Relaxed point defects in Ba3PtO4 (Pmm2)

Each is one defect in a periodic cell, named by the atoms that it adds and removes. Nearby atoms may have rearranged, and its site needn't be the most stable one. Unless it was free, the lattice is the bulk crystal's, which may come from another functional.

One O vacancy (Ba24O31Pt8, charge +2), relaxed in r2SCAN:
63
Lattice="8.0726 0 7.8547 -8.0726 0 7.8547 0 -9.3881 7.8547" pbc="T T T"
O 0.026 -2.607 3.932
Pt 0.008 -4.692 3.987
Ba -0.175 -0.001 4.065
Ba -2.015 -2.794 5.854
Ba 2.02 -2.765 5.853
O -2.018 -4.696 7.692
O 2.018 -4.725 7.708
Ba -3.856 -0.002 7.687
Ba 7.893 -0.002 7.687
O 0.007 -6.782 7.919
Pt -4.037 -4.689 7.942
Pt 0 -4.696 7.942
Pt 4.037 -4.697 7.943
O -4.043 -2.605 7.92
O -0.001 -2.628 7.878
O 4.041 -2.629 7.877
Ba 0.044 -0.001 7.858
Ba 3.992 -0.002 7.86
O -1.965 -9.387 9.841
Ba -2.022 -6.629 9.788
Ba 2.017 -6.523 9.782
Ba -6.054 -2.863 9.782
Ba -2.014 -2.757 9.788
Ba 6.051 -2.757 9.788
Ba 2.02 -2.727 9.766
O -6.054 -4.745 11.563
O -2.018 -4.696 11.627
O 6.054 -4.693 11.627
O 2.018 -4.641 11.563
Ba 0.037 -0.003 11.73
Ba 3.999 -0.003 11.728
O -4.032 -6.761 11.821
O 0.024 -6.781 11.789
O 4.01 -6.782 11.788
Pt -4.044 -4.692 11.843
Pt 0.008 -4.695 11.845
Pt 4.029 -4.697 11.846
O -4.061 -2.607 11.786
O -0.006 -2.628 11.821
O 4.045 -2.629 11.822
Ba -3.861 -0.003 11.918
O -2.008 -9.384 13.742
O 2.018 -9.384 13.691
O 6.043 -9.387 13.743
Ba -6.056 -6.642 13.717
Ba -2.017 -6.588 13.707
Ba 2.017 -6.616 13.71
Ba 6.051 -6.589 13.706
Ba -2.02 -2.796 13.707
Ba 2.019 -2.742 13.716
O -6.054 -9.386 13.859
O -2.018 -4.695 15.548
O 2.018 -4.659 15.563
O -0.004 -6.758 15.733
O 4.037 -6.758 15.733
O -4.046 -6.783 15.774
Pt 0.001 -4.69 15.798
O 0.009 -2.605 15.776
Ba 2.016 -6.654 17.621
Ba -2.015 -6.627 17.643
O -2.068 -9.386 17.694
O 2.018 -9.385 17.678
O -0.007 -6.76 19.676

One O vacancy (Ba24O31Pt8, charge +1, atomic moments summing to 0.2 μB), relaxed in r2SCAN:
63
Lattice="8.0726 0 7.8547 -8.0726 0 7.8547 0 -9.3881 7.8547" pbc="T T T"
Pt 0.002 -4.693 4
O 0.013 -2.617 3.955
Ba -0.123 0.001 4.009
Ba -2.017 -2.777 5.854
Ba 2.019 -2.755 5.854
O -2.018 -4.696 7.686
O 2.018 -4.708 7.685
Ba -3.917 -0.001 7.735
O 0 -6.771 7.898
Pt -4.036 -4.694 7.937
Pt 0 -4.693 7.937
Pt 4.037 -4.693 7.938
O -4.036 -2.617 7.899
O -0.002 -2.626 7.882
O 4.041 -2.626 7.881
Ba 0.019 -0.001 7.851
Ba 4.018 -0.001 7.851
O -1.995 -9.387 9.837
Ba -2.02 -6.638 9.784
Ba 2.017 -6.557 9.782
Ba -6.054 -2.83 9.782
Ba -2.017 -2.748 9.784
Ba 2.02 -2.732 9.77
Ba 6.055 -2.748 9.783
O -2.04 0.001 9.837
O -6.055 -4.743 11.597
O -2.018 -4.695 11.613
O 6.054 -4.694 11.61
O 2.019 -4.64 11.599
Ba 0.015 -0.001 11.742
Ba 4.021 -0.001 11.742
O -4.032 -6.761 11.819
O 0.011 -6.77 11.808
O 4.022 -6.77 11.809
O -4.047 -2.617 11.809
O -0.006 -2.626 11.819
O 4.046 -2.626 11.82
Pt -4.039 -4.693 11.856
Pt 0.002 -4.694 11.858
Pt 4.035 -4.694 11.859
Ba -3.913 -0.001 11.863
O -2.011 -9.386 13.75
O 2.019 -9.386 13.736
Ba -6.056 -6.645 13.713
Ba -2.018 -6.608 13.707
Ba 2.017 -6.629 13.709
Ba 6.053 -6.609 13.707
Ba -2.018 -2.778 13.709
Ba 2.02 -2.74 13.713
O -6.055 -9.387 13.798
O 6.047 -9.387 13.751
O -2.018 -4.695 15.542
O 2.018 -4.677 15.541
Ba -0.119 0 15.589
O -0.004 -6.761 15.735
O 4.037 -6.761 15.735
O -4.04 -6.771 15.752
Pt 0 -4.694 15.794
O 0.004 -2.617 15.753
Ba 2.017 -6.651 17.625
Ba -2.018 -6.638 17.638
O 2.018 -9.385 17.683
O -0.008 -6.761 19.674

One Ba vacancy (Ba23O32Pt8, charge -2), relaxed in r2SCAN:
63
Lattice="8.0726 0 7.8547 -8.0726 0 7.8547 0 -9.3881 7.8547" pbc="T T T"
O 2.161 -0.001 2.135
Ba 0 -0.003 3.764
Pt -0.001 -4.684 4
O 0.004 -2.614 3.959
Ba -2.032 -2.708 5.838
Ba 2.035 -2.714 5.845
O -5.883 0 5.778
O 2.026 0.001 5.939
O 2.019 -4.661 7.673
O -2.021 -4.636 7.666
Ba -4.158 -0.002 7.835
Ba 4.158 -0.002 7.833
O -0.007 -6.669 7.877
Pt -4.036 -4.694 7.941
Pt 4.037 -4.694 7.939
Pt -0.002 -4.636 7.935
O -4.054 -2.624 7.899
O 0.004 -2.569 7.9
O 4.054 -2.624 7.899
Ba 0 -0.003 7.858
Ba -1.963 -6.717 9.733
Ba 1.958 -6.722 9.728
Ba -6.108 -2.667 9.734
Ba 6.115 -2.664 9.73
Ba -2.023 -2.735 9.803
Ba 2.027 -2.739 9.804
O -2.162 -9.384 9.99
O -2.018 -4.785 11.589
O 2.019 -4.795 11.582
O -6.054 -4.602 11.589
O 6.054 -4.592 11.583
O -4.08 -6.757 11.83
O -0.003 -6.776 11.813
O 4.078 -6.757 11.827
O -3.993 -2.633 11.832
O 0.006 -2.634 11.825
O 3.994 -2.632 11.828
Ba -4.008 -0.002 11.763
Ba 4.01 -0.002 11.764
Pt -4.036 -4.694 11.866
Pt 0.001 -4.705 11.855
Pt 4.036 -4.694 11.863
Ba -0.002 -0.003 11.921
O 5.885 -9.384 13.636
Ba -2.035 -6.67 13.698
Ba 2.033 -6.675 13.692
O -2.026 -9.383 13.793
Ba -6.108 -6.691 13.763
Ba 6.105 -6.687 13.764
Ba -1.965 -2.693 13.763
Ba 1.97 -2.698 13.766
O -2.019 -4.727 15.528
O 2.021 -4.75 15.52
O 0.006 -2.72 15.734
O -4.053 -6.764 15.751
O -0.003 -6.822 15.753
O 4.056 -6.764 15.753
Pt 0.002 -4.753 15.789
O -1.975 -9.386 17.707
O 1.975 -9.384 17.709
Ba -2.027 -6.646 17.659
Ba 2.024 -6.647 17.656
O -0.004 -6.756 19.677

One Pt vacancy (Ba24O32Pt7, charge -2), loosely relaxed in r2SCAN:
63
Lattice="8.0726 0 7.8547 -8.0726 0 7.8547 0 -9.3881 7.8547" pbc="T T T"
Ba -0.006 -0.01 3.881
Pt 0.001 -4.692 4.021
O 0.005 -2.627 3.966
O 6.033 -0.028 5.893
Ba -1.933 -2.787 5.975
Ba 1.937 -2.78 5.981
Ba -4.042 0 7.839
Ba 4.026 -0.001 7.839
O -0.007 -7.049 7.863
Pt -4.033 -4.694 7.897
O -2.054 -4.695 7.86
O 2.057 -4.695 7.859
Pt 4.035 -4.695 7.897
O -4.035 -2.618 7.868
O 4.039 -2.619 7.87
O 0.002 -2.336 7.866
Ba -1.924 -6.63 9.694
Ba 1.917 -6.625 9.686
Ba -1.923 -2.764 9.69
Ba 1.928 -2.761 9.686
Ba -6.022 -2.774 9.792
Ba 6.024 -2.773 9.794
O -6.03 -0.056 9.845
O 6.033 -0.06 9.833
O -6.055 -4.699 11.649
O -2.016 -4.693 11.558
O 2.018 -4.693 11.557
O 6.056 -4.686 11.65
O -4.051 -6.76 11.833
O 0 -6.762 11.822
O 4.049 -6.761 11.831
Pt 0.001 -4.693 11.846
O -4.052 -2.626 11.834
O 0.005 -2.624 11.819
O 4.05 -2.625 11.836
Ba -4.027 0 11.765
Pt -4.034 -4.693 11.867
Pt 4.036 -4.693 11.867
O -2.038 -9.362 13.744
O 2.04 -9.358 13.731
Ba -2.05 -6.627 13.694
Ba 2.048 -6.627 13.695
Ba -2.046 -2.758 13.69
Ba 2.048 -2.766 13.697
O 2.042 -0.032 13.733
Ba -6.139 -6.608 13.833
Ba 6.139 -6.604 13.829
O -1.992 -4.682 15.532
O 1.995 -4.703 15.533
Ba 0.004 -9.282 15.66
O -4.034 -6.771 15.726
O 4.04 -6.771 15.722
Ba 0.013 -0.1 15.662
O 0 -6.726 15.75
Pt 0.001 -4.692 15.777
O -0.001 -2.657 15.754
Ba 2.05 -6.619 17.644
O -2.039 -9.33 17.687
O 2.037 -9.334 17.703
Ba -2.047 -6.612 17.651
Ba -0.009 -9.373 19.596
Ba 4.045 -9.385 19.621
O 0 -6.758 19.673

One interstitial Ba atom (Ba25O32Pt8, charge +2), loosely relaxed in r2SCAN:
65
Lattice="8.0726 0 7.8547 -8.0726 0 7.8547 0 -9.3881 7.8547" pbc="T T T"
O -0.103 -2.623 3.945
Ba -0.691 -0.182 3.918
Pt -0.019 -4.679 3.97
Ba 2.017 -2.571 5.791
Ba -2.117 -2.815 5.891
O -2.17 -0.027 5.897
O 2.015 -4.555 7.426
O 0.001 -6.67 7.746
Ba -0.022 -9.336 7.84
O -2.024 -4.812 7.801
Pt -0.01 -4.588 7.759
O -0.014 -2.545 7.791
O 4.05 -2.546 7.788
O -4.015 -2.543 7.908
Pt -4.033 -4.587 7.952
Ba 2.016 -6.355 9.322
Ba -1.924 -2.795 9.747
Ba -2.033 -6.615 9.791
Ba 5.956 -2.798 9.75
Ba 2.015 -2.745 9.761
O 2.018 -0.062 9.807
O -1.864 -0.029 9.802
O 5.899 -0.026 9.8
Ba -6.056 -2.561 9.901
O 6.027 -4.652 11.633
O -1.995 -4.634 11.638
O 2.016 -5.2 11.74
O -6.056 -4.461 11.715
Ba 2.016 -8.116 11.768
O -4.036 -6.762 11.796
O -0.156 -6.846 11.795
O 4.186 -6.849 11.796
Pt 0.039 -4.774 11.813
Pt 3.993 -4.774 11.815
Pt -4.021 -4.682 11.823
O 0.121 -2.699 11.795
O 3.915 -2.697 11.795
O -3.94 -2.627 11.799
Ba -3.351 -0.191 11.773
Ba 0.172 -0.016 11.772
Ba 3.861 -0.014 11.77
Ba -6.059 -6.595 13.617
Ba -2.041 -6.619 13.728
Ba 6.071 -6.623 13.724
Ba -1.923 -2.815 13.749
O -1.868 -0.031 13.749
Ba 2.015 -2.734 13.803
O 2.018 -0.054 13.752
O 2.012 -9.25 13.933
Ba 2.016 -6.328 14.225
O -4.044 -6.67 15.598
Pt -4.032 -4.589 15.612
Ba -4.025 -9.335 15.692
Ba -0.009 -9.34 15.701
Ba 4.037 -9.34 15.704
O -2.019 -4.816 15.679
O 0.009 -6.668 15.818
O 4.022 -6.668 15.821
Pt -0.009 -4.586 15.805
O -0.024 -2.543 15.762
O 2.015 -4.536 16.122
O -6.062 -9.242 17.459
Ba -2.009 -6.622 17.649
Ba 2.013 -6.573 17.797
O -0.006 -6.76 19.65

One interstitial Pt atom (Ba24O32Pt9, charge +2), loosely relaxed in r2SCAN:
65
Lattice="8.0726 0 7.8547 -8.0726 0 7.8547 0 -9.3881 7.8547" pbc="T T T"
Ba -0.002 0 3.835
O 0.004 -2.608 3.943
Pt 0.002 -4.671 4.026
Ba -2.029 -2.678 5.78
Ba 2.033 -2.684 5.78
O -6.104 -0.011 5.96
O 6.098 -0.015 5.957
O -2.016 -4.584 7.586
O 2.019 -4.59 7.587
Pt 0.002 -4.621 7.827
O 0.005 -2.645 7.813
Ba -3.963 -0.045 7.804
Ba -0.002 0 7.829
Ba 3.974 -0.045 7.805
Ba -0.003 -9.376 7.911
O -0.003 -6.675 7.92
Pt -4.035 -4.675 7.862
Pt 4.04 -4.674 7.862
O -4.018 -2.625 7.885
O 4.024 -2.624 7.883
Pt 0.001 -6.106 9.846
Ba -2.053 -2.798 9.787
Ba 2.059 -2.801 9.788
Ba -6.036 -2.728 9.776
Ba 6.044 -2.725 9.776
Ba -2.683 -6.848 9.853
Ba 2.684 -6.845 9.853
O -5.964 -0.035 9.859
O 5.953 -0.035 9.865
O -6.059 -4.643 11.591
O 6.062 -4.639 11.593
O -2.028 -4.831 11.667
O 2.03 -4.831 11.669
O 0 -6.709 11.773
O -3.977 -2.628 11.805
O 3.984 -2.628 11.805
Ba -3.935 -0.051 11.82
Ba 3.943 -0.054 11.819
Ba -0.002 -0.002 11.788
Pt -4.054 -4.672 11.903
Pt 4.056 -4.671 11.902
Pt 0.001 -4.64 11.882
O 0.004 -2.66 11.893
O -4.155 -6.753 11.953
O 4.155 -6.752 11.952
O -1.978 -9.38 13.748
O 1.977 -9.38 13.746
Ba -2.028 -6.674 13.723
Ba 2.027 -6.668 13.725
Ba -6.062 -6.641 13.724
Ba 6.062 -6.642 13.725
Ba -2.034 -2.731 13.78
Ba 2.039 -2.732 13.778
O -3.97 -6.749 15.597
O 3.967 -6.75 15.597
O -2.016 -4.762 15.554
O 2.019 -4.747 15.554
O 0.003 -6.735 15.723
Pt 0.001 -4.657 15.744
O 0.004 -2.596 15.736
Ba -1.903 -6.61 17.639
Ba 1.905 -6.608 17.639
O -2.034 -9.378 17.694
O 2.029 -9.381 17.695
O -0.001 -6.749 19.676

One interstitial Pt atom (Ba24O32Pt9, charge +1, atomic moments summing to 0.9 μB), loosely relaxed in r2SCAN:
65
Lattice="8.0726 0 7.8547 -8.0726 0 7.8547 0 -9.3881 7.8547" pbc="T T T"
O 0.003 -2.6 3.928
Pt 0.001 -4.664 4.007
Ba -2.002 -2.697 5.804
Ba 2.009 -2.696 5.806
O -1.97 -0.002 5.886
O 1.97 0.001 5.883
O -6.114 -0.015 5.964
O 6.11 -0.017 5.962
O -2.024 -4.576 7.623
O 2.027 -4.587 7.623
O -0.004 -6.683 7.818
Ba -3.979 -0.038 7.803
Ba 3.973 -0.041 7.801
Ba 0.005 -9.352 7.91
Pt -4.047 -4.671 7.857
Pt 4.052 -4.67 7.858
Pt 0.001 -4.622 7.855
O -4.027 -2.62 7.873
O 0.004 -2.61 7.856
O 4.035 -2.62 7.872
Ba -2.721 -6.816 9.848
Ba 2.723 -6.814 9.848
Pt -0.002 -6.363 9.829
Ba -2.028 -2.817 9.786
Ba 2.034 -2.813 9.787
Ba -6.024 -2.728 9.779
Ba 6.031 -2.731 9.777
O -5.899 -0.055 9.863
O 5.89 -0.057 9.869
O -2.032 -4.823 11.64
O 2.033 -4.819 11.641
O -6.057 -4.632 11.603
O 6.059 -4.627 11.603
Ba 0.006 -9.367 11.687
O 0.001 -6.707 11.84
O -3.978 -2.627 11.826
O 0.003 -2.618 11.835
O 3.986 -2.628 11.827
Ba -3.946 -0.049 11.824
Ba 3.939 -0.049 11.823
Pt -4.051 -4.673 11.914
Pt 4.054 -4.672 11.916
Pt 0 -4.638 11.871
O -4.158 -6.755 11.969
O 4.159 -6.755 11.969
Ba -2.016 -6.669 13.711
Ba 2.016 -6.668 13.713
Ba -6.073 -6.633 13.738
Ba 6.073 -6.626 13.738
Ba -2 -2.746 13.755
Ba 2.004 -2.742 13.755
O -2.007 -4.755 15.534
O 2.01 -4.744 15.539
O -3.954 -6.747 15.581
O 3.955 -6.748 15.58
Ba 0.005 -9.381 15.678
O 0.001 -6.73 15.741
Pt 0 -4.653 15.767
O 0.003 -2.589 15.758
Ba -1.908 -6.6 17.64
Ba 1.91 -6.604 17.641
O -2.034 -9.357 17.692
O 2.031 -9.361 17.692
Ba 0.004 -9.378 19.647
O -0.002 -6.74 19.662

O in place of one Ba atom (Ba23O33Pt8, charge -2), loosely relaxed in r2SCAN:
64
Lattice="8.0726 0 7.8547 -8.0726 0 7.8547 0 -9.3881 7.8547" pbc="T T T"
O 2.138 -0.001 2.201
Ba 0.01 -0.002 3.796
Ba 4.035 -0.001 3.93
Pt -0.023 -4.688 4.028
O -0.025 -2.619 3.986
O -5.704 0 5.555
Ba -2.061 -2.709 5.864
Ba 2.009 -2.717 5.869
O 1.984 0 5.951
O 1.989 -4.681 7.693
O -2.051 -4.636 7.695
Ba 4.124 -0.003 7.836
O -0.04 -6.637 7.913
O -4.086 -2.618 7.921
O -0.019 -2.552 7.928
O 4.023 -2.628 7.923
Ba -4.177 -0.002 7.881
Ba -0.023 -0.002 7.882
Pt -4.067 -4.69 7.963
Pt 4.006 -4.697 7.96
Pt -0.03 -4.615 7.965
Ba -1.973 -6.697 9.745
Ba 1.922 -6.736 9.749
Ba 6.103 -2.681 9.739
Ba -6.142 -2.654 9.757
Ba -2.054 -2.736 9.827
Ba 2.004 -2.735 9.84
O -2.142 -9.382 9.954
O -2.04 -4.777 11.618
O 1.995 -4.814 11.615
O -6.078 -4.584 11.62
O 6.031 -4.591 11.611
Ba 4.108 -0.002 11.682
O -4.097 -6.761 11.848
O -0.033 -6.769 11.84
O -0.018 -2.625 11.85
O 3.974 -2.627 11.848
O 4.06 -6.752 11.859
Pt -4.06 -4.697 11.891
Pt -0.021 -4.7 11.882
Pt 4.013 -4.69 11.885
O -4.012 -2.636 11.864
O 5.827 -9.384 13.65
Ba -2.062 -6.668 13.725
Ba 2.006 -6.674 13.715
O -2.057 -9.384 13.787
Ba -6.159 -6.704 13.809
Ba 6.09 -6.697 13.798
Ba -1.982 -2.683 13.797
Ba 1.919 -2.685 13.815
O -6.759 -9.385 14.463
O 1.991 -4.734 15.537
O -2.048 -4.723 15.556
O -4.083 -6.77 15.773
O -0.027 -6.837 15.779
O 4.026 -6.76 15.778
Pt -0.027 -4.774 15.819
O -0.025 -2.751 15.771
O -2.055 -9.386 17.702
O 1.976 -9.386 17.708
Ba 1.998 -6.653 17.693
Ba -2.055 -6.645 17.685
O -0.03 -6.762 19.701
Ba -0.03 -9.386 19.808

O in place of one Ba atom (Ba23O33Pt8, charge -4), loosely relaxed in r2SCAN:
64
Lattice="8.0726 0 7.8547 -8.0726 0 7.8547 0 -9.3881 7.8547" pbc="T T T"
O -0.052 -2.666 4.01
Ba -2.015 -2.674 5.806
Ba 2.03 -2.64 5.772
O 1.856 -0.037 5.758
O -2.109 -0.058 6.014
O 2.025 -4.528 7.667
O -2.027 -4.365 7.745
Ba -4.152 -0.014 7.84
Ba 0.075 -0.041 7.787
O -0.083 -6.639 7.915
Pt -4.041 -4.686 7.856
Pt -0.008 -4.597 7.884
O 4.163 -2.654 7.886
O -4.179 -2.625 7.87
O 0.029 -2.558 7.851
Ba 5.067 -0.031 8.197
O 7.152 -1.095 9.233
Ba -6.455 -2.431 9.55
Ba 1.928 -6.69 9.728
Ba 2.078 -2.689 9.714
Ba 6.132 -3.16 9.762
Ba -2.081 -2.632 9.839
O -2.013 -0.019 9.844
Ba -2.019 -6.266 9.868
O 1.952 -0.025 9.921
O -2.412 -8.495 10.496
Ba -0.199 -9.383 11.364
O -6.069 -4.44 11.373
O 2.042 -4.677 11.5
O 4.127 -2.655 11.711
O 4.006 -6.768 11.798
O 0.023 -6.704 11.805
O 6.086 -5.016 11.806
Pt -8.021 -4.718 11.824
Pt 4.06 -4.726 11.82
Pt 0.034 -4.647 11.848
O -4.029 -2.557 11.776
O 0.04 -2.584 11.773
Ba 3.874 -0.034 11.834
Ba 3.984 -9.385 11.866
Pt -4.128 -4.605 11.862
O -2.029 -4.469 11.879
O -4.261 -6.651 11.975
Ba -2.07 -6.789 13.576
Ba 2.032 -6.825 13.636
O -5.952 -9.383 13.695
Ba 2.059 -2.775 13.661
Ba -6.161 -6.706 13.816
Ba 6.1 -6.675 13.819
Ba -1.941 -2.69 13.821
O 0.127 -2.969 15.316
O 2.049 -5 15.447
O -2.01 -5.02 15.472
Pt 0.043 -4.927 15.633
O -4.113 -6.799 15.703
O 4.178 -6.763 15.708
Pt -4.023 -4.746 15.711
O 0.011 -6.966 15.791
Ba -2.001 -6.786 17.632
Ba 2.112 -6.698 17.616
O -5.797 -9.268 17.79
O 0.115 -6.785 19.62
Ba 0.007 -9.386 19.762
O -2.077 -9.318 21.423

O in place of one Pt atom (Ba24O33Pt7, charge -2), loosely relaxed in r2SCAN:
64
Lattice="8.0726 0 7.8547 -8.0726 0 7.8547 0 -9.3881 7.8547" pbc="T T T"
Pt -0.004 -4.669 4.025
O -0.003 -2.604 3.973
Ba -1.938 -2.762 5.995
Ba 1.932 -2.763 5.995
O 0.013 -7.318 7.833
O -0.005 -5.848 7.857
Pt -4.101 -4.639 7.911
O -2.161 -4.6 7.871
O 2.152 -4.598 7.873
Pt 4.093 -4.641 7.914
O -4.102 -2.567 7.883
O 4.096 -2.567 7.883
O 0.002 -2.323 7.867
Ba -1.939 -6.559 9.674
Ba 1.938 -6.555 9.683
Ba -1.93 -2.736 9.698
Ba 1.927 -2.73 9.696
Ba -6.032 -2.789 9.829
Ba 6.021 -2.787 9.833
O -6.051 -0.058 9.846
O 6.048 -0.053 9.837
O -2.02 -4.68 11.552
O 2.012 -4.653 11.559
Ba 0.002 -9.378 11.728
O -6.057 -4.766 11.694
O 6.05 -4.783 11.698
Ba -4.033 -9.368 11.771
Ba 4.028 -9.369 11.775
O -4.035 -6.736 11.825
O -0.002 -6.738 11.792
O 4.019 -6.735 11.82
Pt -0.005 -4.668 11.846
O -4.059 -2.604 11.84
O -0.007 -2.6 11.828
O 4.065 -2.603 11.846
Pt -4.035 -4.67 11.866
Pt 4.029 -4.669 11.866
O 2.038 -9.356 13.75
Ba -2.043 -6.635 13.688
Ba 2.035 -6.629 13.691
Ba -2.055 -2.763 13.694
Ba 2.047 -2.757 13.689
O -2.036 -0.029 13.748
O 2.029 -0.027 13.741
O -2.052 -9.356 13.75
Ba -6.121 -6.553 13.847
Ba 6.114 -6.555 13.846
O -1.965 -4.743 15.508
O 1.957 -4.72 15.501
Ba -4.064 -9.35 15.7
Ba 4.05 -9.353 15.701
Ba -0.012 -9.267 15.661
O -4.032 -6.724 15.732
O 4.022 -6.725 15.729
Ba -0.015 -0.277 15.666
O 0.003 -6.743 15.752
Pt -0.004 -4.72 15.799
O -0.008 -2.704 15.781
Ba -2.04 -6.627 17.642
Ba 2.037 -6.62 17.646
O -2.052 -9.332 17.704
O 2.04 -9.328 17.707
Ba -0.004 -9.347 19.625
O -0.002 -6.736 19.71

O in place of one Pt atom (Ba24O33Pt7, charge -4), relaxed in r2SCAN:
64
Lattice="8.0726 0 7.8547 -8.0726 0 7.8547 0 -9.3881 7.8547" pbc="T T T"
O 0.043 -2.623 3.848
Ba 1.934 -2.785 5.91
Ba -1.95 -2.72 5.94
O -0.005 -7.146 7.621
O 2.094 -4.73 7.64
O 0.017 -2.249 7.611
O -2.092 -4.659 7.655
O -4.064 -2.613 7.826
O 4.005 -2.62 7.812
Ba -4.036 -0.001 7.844
Ba 4.039 -0.007 7.823
Ba -1.826 -6.484 9.617
Ba 1.809 -6.482 9.608
Ba -1.806 -2.889 9.61
Ba 1.828 -2.892 9.61
O 0.001 -4.688 9.667
Ba -6 -2.83 9.794
Ba 6.01 -2.751 9.836
O -6.077 -0.109 9.807
O 6.081 -0.067 9.811
O -2.026 -4.663 11.632
O 2.023 -4.673 11.64
Ba -4.039 -0.004 11.719
Ba 0.009 -9.377 11.754
O -3.994 -6.762 11.773
O 4.046 -6.765 11.773
O -6.066 -4.886 11.823
Pt -4.036 -4.694 11.817
Pt 4.035 -4.693 11.804
O -4.064 -2.622 11.787
O 4.015 -2.623 11.774
Ba -0.008 -0.014 11.752
O -0.012 -6.786 11.901
O 6.069 -4.578 11.913
O 0.005 -2.601 11.907
Pt -0.004 -4.693 11.985
O -2.08 -9.304 13.695
O 2.082 -9.331 13.697
Ba -2.029 -6.573 13.708
Ba 2.037 -6.621 13.669
Ba -2.038 -2.765 13.688
Ba 2.031 -2.807 13.703
O -2.084 -0.057 13.695
O 2.084 -0.072 13.696
Ba -6.124 -6.668 13.781
Ba 6.141 -6.611 13.783
Ba 0.003 -9.24 15.675
O -4.007 -6.778 15.675
O 4.066 -6.773 15.666
O -0.088 -6.724 15.749
O 1.985 -4.928 15.66
Pt -4.02 -4.697 15.651
Pt 4.022 -4.695 15.657
O -1.987 -4.453 15.718
O 0.087 -2.669 15.75
Ba -0.002 -0.155 15.683
Pt -0.001 -4.696 15.764
O -1.996 -9.281 17.661
O 1.994 -9.326 17.663
Ba -2.072 -6.562 17.659
Ba 2.063 -6.641 17.656
Ba 4.038 -9.386 19.583
O -0.045 -6.766 19.557
Pt 0 -4.696 19.559

O in place of one Pt atom (Ba24O33Pt7, charge -3, atomic moments summing to 0.8 μB), loosely relaxed in r2SCAN:
64
Lattice="8.0726 0 7.8547 -8.0726 0 7.8547 0 -9.3881 7.8547" pbc="T T T"
O 0.038 -2.628 3.828
Ba 1.93 -2.778 5.924
Ba -1.938 -2.72 5.952
O -0.007 -7.118 7.659
O -2.088 -4.67 7.682
O 2.09 -4.718 7.682
O 0.014 -2.273 7.65
O -4.059 -2.614 7.808
O 4.021 -2.617 7.786
Ba -4.033 0 7.848
Ba 4.037 -0.002 7.818
Ba -1.868 -6.546 9.618
Ba 1.868 -6.517 9.641
Ba -1.865 -2.863 9.636
Ba 1.872 -2.833 9.616
O 0.005 -4.693 9.781
Ba -6.01 -2.816 9.796
Ba 6.014 -2.74 9.849
O -6.065 -0.083 9.796
O 6.073 -0.048 9.802
O -2.025 -4.771 11.645
O -4.023 -6.763 11.738
O 4.029 -6.765 11.731
O 2.025 -4.561 11.674
O -4.044 -2.627 11.744
O 4.038 -2.629 11.739
Ba -4.04 -0.002 11.731
Ba 4.038 -0.003 11.735
Ba 0.026 -9.372 11.779
Pt -4.046 -4.694 11.763
Pt 4.044 -4.699 11.753
Ba -0.023 -0.021 11.779
O 0.027 -6.771 11.869
O -6.072 -4.833 11.905
Pt 0.001 -4.694 11.916
O 6.068 -4.59 11.928
O -0.029 -2.618 11.873
O -2.078 -9.302 13.682
O 2.076 -9.308 13.693
Ba -2.057 -6.608 13.696
Ba 2.06 -6.607 13.713
Ba -2.059 -2.782 13.714
Ba 2.058 -2.767 13.703
O -2.077 -0.082 13.691
O 2.082 -0.074 13.683
Ba -6.135 -6.669 13.807
Ba 6.142 -6.621 13.787
O 4.052 -6.772 15.641
O -0.06 -6.726 15.637
Pt -4.016 -4.694 15.611
Pt 0 -4.696 15.611
Pt 4.018 -4.696 15.612
O 0.061 -2.666 15.643
Ba 0 -9.256 15.724
O -4.012 -6.774 15.657
Ba -0.003 -0.137 15.729
O 1.986 -4.861 15.83
O -1.985 -4.537 15.835
O -2.008 -9.305 17.652
O 2 -9.342 17.656
Ba 2.059 -6.654 17.702
Ba -2.063 -6.577 17.65
O -0.043 -6.768 19.536
Pt -0.003 -4.699 19.521

Ba in place of one O atom (Ba25O31Pt8, charge +2), loosely relaxed in r2SCAN:
64
Lattice="8.0726 0 7.8547 -8.0726 0 7.8547 0 -9.3881 7.8547" pbc="T T T"
Ba 0.012 -0.288 0.368
O 2.005 -0.048 2.037
O -2.004 -0.034 2.058
O -0.003 -2.646 3.919
Ba -3.931 -0.042 3.872
Ba 0.001 -0.037 4.098
Ba -1.937 -2.881 5.965
Ba 1.962 -2.829 5.958
Ba -0.092 -7.226 6.183
O -2.006 -5.104 7.639
O 2.042 -4.938 7.696
O 0.019 -2.321 7.755
Pt -4.028 -4.727 7.946
O -3.949 -2.66 7.866
O 3.992 -2.646 7.887
Ba -3.925 -0.04 7.9
Ba 3.923 -0.046 7.927
Pt 0.004 -4.85 8.002
Pt 4.073 -4.703 7.956
Ba -1.936 -2.784 9.73
Ba 1.959 -2.782 9.734
Ba -2.019 -6.683 9.82
Ba 2.004 -6.683 9.792
O -2.016 -0.014 9.85
Ba -6.012 -2.815 9.875
Ba 6.03 -2.803 9.885
O 2.024 -0.007 9.873
O 3.86 -6.717 11.484
O -3.867 -6.722 11.574
Pt -3.98 -4.638 11.639
Pt 3.998 -4.642 11.625
Ba 0.019 -0.091 11.604
O -0.008 -6.758 11.737
Pt 0.007 -4.666 11.686
O 0.017 -2.619 11.739
Ba -4.136 -0.054 11.692
O -4.029 -2.601 11.753
O 4.064 -2.603 11.786
O -6.031 -4.782 11.925
O -1.995 -4.503 11.923
O 2.011 -4.543 11.932
O 6.039 -4.87 11.952
Ba 5.059 -6.716 13.633
O -2.105 -9.244 13.746
O 2.136 -9.23 13.737
Ba -5.222 -6.625 13.657
Ba -1.859 -6.516 13.749
Ba 1.791 -6.528 13.75
Ba -2.027 -2.604 13.748
Ba 2.049 -2.631 13.751
O 6.191 -9.104 13.941
O -6.278 -9.054 13.976
O -1.998 -4.46 15.583
O 2.032 -4.499 15.586
Ba -0.016 -9.281 15.704
O -0.005 -6.684 15.729
O -3.869 -6.778 15.828
Pt 0.009 -4.647 15.784
O 0.021 -2.623 15.772
O 3.864 -6.789 15.87
Ba -1.999 -6.629 17.683
Ba 2.005 -6.619 17.695
O 0.017 -6.774 19.498
Pt -0.002 -4.708 19.572
